Relaxed structures: Im-3m Fe(100) on R-3m KNdTe2(10-11)

9 cells of Fe(100) on 2 of KNdTe2(10-11), with [001] along [01-1-1]; the film is strained by +4.4% and −1.3% in the plane and −1.7% along its normal. The learned potential PET-MAD placed the film on the substrate, for up to three pairs of terminations. DFT then relaxed up to 6 Å on each side of the interface, with the rest of the substrate held and the rest of the film rigid, and the same atoms of each slab alone.

The interface (81 Fe, 12 K, 12 Nd and 24 Te atoms), relaxed in r2SCAN+rVV10:
129
Lattice="-2.2978 8.223 0 -9.1912 0 0 0 0 50.4" pbc="T T F"
K -6.917 4.517 7.292
Te -9.173 6.899 8.041
Te -4.617 6.844 8.07
Nd -9.213 0.296 9.293
Nd -4.58 0.348 9.347
Te -2.284 2.413 10.218
Te -6.915 2.466 10.164
K -9.227 4.95 11.077
K -4.563 4.934 11.087
Te -6.905 7.367 12.229
Te -2.293 7.377 12.219
Nd -6.893 1.222 13.201
Nd -2.298 1.222 13.201
Te -9.191 3.185 14.224
Te -4.596 3.185 14.224
K -6.893 5.655 15.165
K -2.298 5.655 15.165
Te -9.191 8.125 16.105
Te -4.596 8.125 16.105
Nd -9.191 1.864 17.128
Nd -4.596 1.864 17.128
Te -6.893 3.827 18.152
Te -2.298 3.827 18.152
K -9.191 6.297 19.092
K -4.596 6.297 19.092
Te -9.191 0.544 20.033
Te -4.596 0.544 20.033
Nd -6.893 2.506 21.056
Nd -2.298 2.506 21.056
Te -9.191 4.469 22.08
Te -4.596 4.469 22.08
K -6.893 6.939 23.02
K -2.298 6.939 23.02
Te -6.893 1.186 23.961
Te -2.298 1.186 23.961
Nd -9.191 3.148 24.984
Nd -4.596 3.148 24.984
Te -2.296 5.03 26.061
Te -6.872 5.042 26.206
K -4.424 7.522 26.65
K -9.399 7.521 26.987
Te -4.44 1.668 27.732
Te -9.389 1.742 27.85
Nd -6.891 3.126 28.851
Nd -2.472 3.788 29.12
K -6.527 6.998 29.085
Te -8.98 5.199 29.989
Te -3.45 6.781 30
Fe -4.636 4.856 31.494
Fe -9.254 0.625 31.641
Fe -3.897 2.364 31.597
Fe -6.503 1.569 31.715
Fe -9.916 3.214 31.65
Fe -7.098 4.139 31.668
Fe -10.774 6.072 31.736
Fe -5.24 7.953 31.749
Fe -8.088 7.014 31.828
Fe -2.682 4.153 32.918
Fe -1.92 1.502 32.976
Fe -6.215 6.032 33.027
Fe -3.459 6.917 32.994
Fe -4.72 0.56 33.077
Fe -8.27 2.374 33.092
Fe -5.472 3.27 33.129
Fe -9.035 5.103 33.052
Fe -9.859 7.896 33.087
Fe -10.091 3.298 34.442
Fe -4.435 5.109 34.432
Fe -10.869 6.011 34.43
Fe -5.209 7.865 34.44
Fe -0.16 0.55 34.454
Fe -6.495 1.454 34.508
Fe -3.67 2.375 34.461
Fe -7.264 4.22 34.482
Fe -8.041 6.94 34.468
Fe -4.707 0.549 35.873
Fe -1.908 1.471 35.867
Fe -8.301 2.383 35.868
Fe -5.471 3.297 35.877
Fe -2.674 4.204 35.858
Fe -9.065 5.12 35.86
Fe -6.233 6.034 35.858
Fe -3.441 6.944 35.854
Fe -9.84 7.858 35.867
Fe -9.313 0.553 37.265
Fe -6.504 1.467 37.265
Fe -3.696 2.38 37.265
Fe -10.079 3.294 37.265
Fe -7.27 4.208 37.265
Fe -4.462 5.121 37.265
Fe -10.845 6.035 37.265
Fe -8.036 6.949 37.265
Fe -5.228 7.862 37.265
Fe -4.717 0.553 38.668
Fe -1.909 1.467 38.668
Fe -8.291 2.38 38.668
Fe -5.483 3.294 38.668
Fe -2.675 4.208 38.668
Fe -9.057 5.121 38.668
Fe -6.249 6.035 38.668
Fe -3.44 6.949 38.668
Fe -9.823 7.862 38.668
Fe -9.313 0.553 40.071
Fe -6.504 1.467 40.071
Fe -3.696 2.38 40.071
Fe -10.079 3.294 40.071
Fe -7.27 4.208 40.071
Fe -4.462 5.121 40.071
Fe -10.845 6.035 40.071
Fe -8.036 6.949 40.071
Fe -5.228 7.862 40.071
Fe -4.717 0.553 41.475
Fe -1.909 1.467 41.475
Fe -8.291 2.38 41.475
Fe -5.483 3.294 41.475
Fe -2.675 4.208 41.475
Fe -9.057 5.121 41.475
Fe -6.249 6.035 41.475
Fe -3.44 6.949 41.475
Fe -9.823 7.862 41.475
Fe -9.313 0.553 42.878
Fe -6.504 1.467 42.878
Fe -3.696 2.38 42.878
Fe -10.079 3.294 42.878
Fe -7.27 4.208 42.878
Fe -4.462 5.121 42.878
Fe -10.845 6.035 42.878
Fe -8.036 6.949 42.878
Fe -5.228 7.862 42.878

The slab of R-3m KNdTe2(10-11) alone (12 K, 12 Nd and 24 Te atoms), relaxed in r2SCAN+rVV10:
48
Lattice="-2.2978 8.223 0 -9.1912 0 0 0 0 38.4" pbc="T T F"
K -6.917 4.517 7.391
Te -9.173 6.899 8.141
Te -4.617 6.844 8.17
Nd -9.213 0.296 9.392
Nd -4.58 0.348 9.446
Te -2.284 2.413 10.318
Te -6.915 2.466 10.263
K -9.227 4.95 11.176
K -4.563 4.934 11.186
Te -6.905 7.367 12.328
Te -2.293 7.377 12.318
Nd -6.893 1.222 13.3
Nd -2.298 1.222 13.3
Te -9.191 3.185 14.323
Te -4.596 3.185 14.323
K -6.893 5.655 15.264
K -2.298 5.655 15.264
Te -9.191 8.125 16.204
Te -4.596 8.125 16.204
Nd -9.191 1.864 17.228
Nd -4.596 1.864 17.228
Te -6.893 3.827 18.251
Te -2.298 3.827 18.251
K -9.191 6.297 19.192
K -4.596 6.297 19.192
Te -9.191 0.544 20.132
Te -4.596 0.544 20.132
Nd -6.893 2.506 21.155
Nd -2.298 2.506 21.155
Te -9.191 4.469 22.179
Te -4.596 4.469 22.179
K -6.893 6.939 23.119
K -2.298 6.939 23.119
Te -6.893 1.186 24.06
Te -2.298 1.186 24.06
Nd -9.191 3.148 25.083
Nd -4.596 3.148 25.083
Te -6.886 5.195 26.004
Te -2.306 5.191 26.005
K -9.232 7.672 27.182
K -4.556 7.653 27.202
Te -9.209 1.959 28.03
Te -4.582 1.913 28.073
Nd -6.916 4.034 28.825
Nd -2.278 4.075 28.846
Te -4.61 5.622 30.148
Te -9.182 5.691 30.114
K -6.868 8.017 30.946

The strained slab of Im-3m Fe(100) alone (81 Fe atoms), relaxed in r2SCAN+rVV10:
81
Lattice="-2.2978 8.223 0 -9.1912 0 0 0 0 25.6" pbc="T T F"
Fe -9.274 0.626 7.247
Fe -6.466 1.54 7.247
Fe -3.657 2.453 7.247
Fe -10.04 3.367 7.247
Fe -7.232 4.28 7.247
Fe -4.423 5.194 7.247
Fe -10.806 6.108 7.247
Fe -7.998 7.021 7.247
Fe -5.189 7.935 7.247
Fe -4.679 0.626 8.561
Fe -1.87 1.54 8.561
Fe -8.253 2.453 8.561
Fe -5.445 3.367 8.561
Fe -2.636 4.281 8.561
Fe -9.019 5.194 8.561
Fe -6.21 6.108 8.561
Fe -3.402 7.022 8.561
Fe -9.785 7.935 8.561
Fe -9.274 0.626 9.994
Fe -6.466 1.54 9.994
Fe -3.657 2.453 9.994
Fe -10.04 3.367 9.994
Fe -7.232 4.281 9.994
Fe -4.423 5.194 9.994
Fe -10.806 6.108 9.994
Fe -7.998 7.022 9.994
Fe -5.189 7.935 9.994
Fe -4.679 0.626 11.401
Fe -1.87 1.54 11.401
Fe -8.253 2.453 11.401
Fe -5.445 3.367 11.401
Fe -2.636 4.281 11.401
Fe -9.019 5.194 11.401
Fe -6.21 6.108 11.401
Fe -3.402 7.022 11.401
Fe -9.785 7.935 11.401
Fe -9.274 0.626 12.8
Fe -6.466 1.54 12.8
Fe -3.657 2.453 12.8
Fe -10.04 3.367 12.8
Fe -7.232 4.281 12.8
Fe -4.423 5.194 12.8
Fe -10.806 6.108 12.8
Fe -7.998 7.022 12.8
Fe -5.189 7.935 12.8
Fe -4.679 0.626 14.203
Fe -1.87 1.54 14.203
Fe -8.253 2.453 14.203
Fe -5.445 3.367 14.203
Fe -2.636 4.281 14.203
Fe -9.019 5.194 14.203
Fe -6.21 6.108 14.203
Fe -3.402 7.022 14.203
Fe -9.785 7.935 14.203
Fe -9.274 0.626 15.607
Fe -6.466 1.54 15.607
Fe -3.657 2.453 15.607
Fe -10.04 3.367 15.607
Fe -7.232 4.281 15.607
Fe -4.423 5.194 15.607
Fe -10.806 6.108 15.607
Fe -7.998 7.022 15.607
Fe -5.189 7.935 15.607
Fe -4.679 0.626 17.01
Fe -1.87 1.54 17.01
Fe -8.253 2.453 17.01
Fe -5.445 3.367 17.01
Fe -2.636 4.281 17.01
Fe -9.019 5.194 17.01
Fe -6.21 6.108 17.01
Fe -3.402 7.022 17.01
Fe -9.785 7.935 17.01
Fe -9.274 0.626 18.413
Fe -6.466 1.54 18.413
Fe -3.657 2.453 18.413
Fe -10.04 3.367 18.413
Fe -7.232 4.281 18.413
Fe -4.423 5.194 18.413
Fe -10.806 6.108 18.413
Fe -7.998 7.022 18.413
Fe -5.189 7.935 18.413
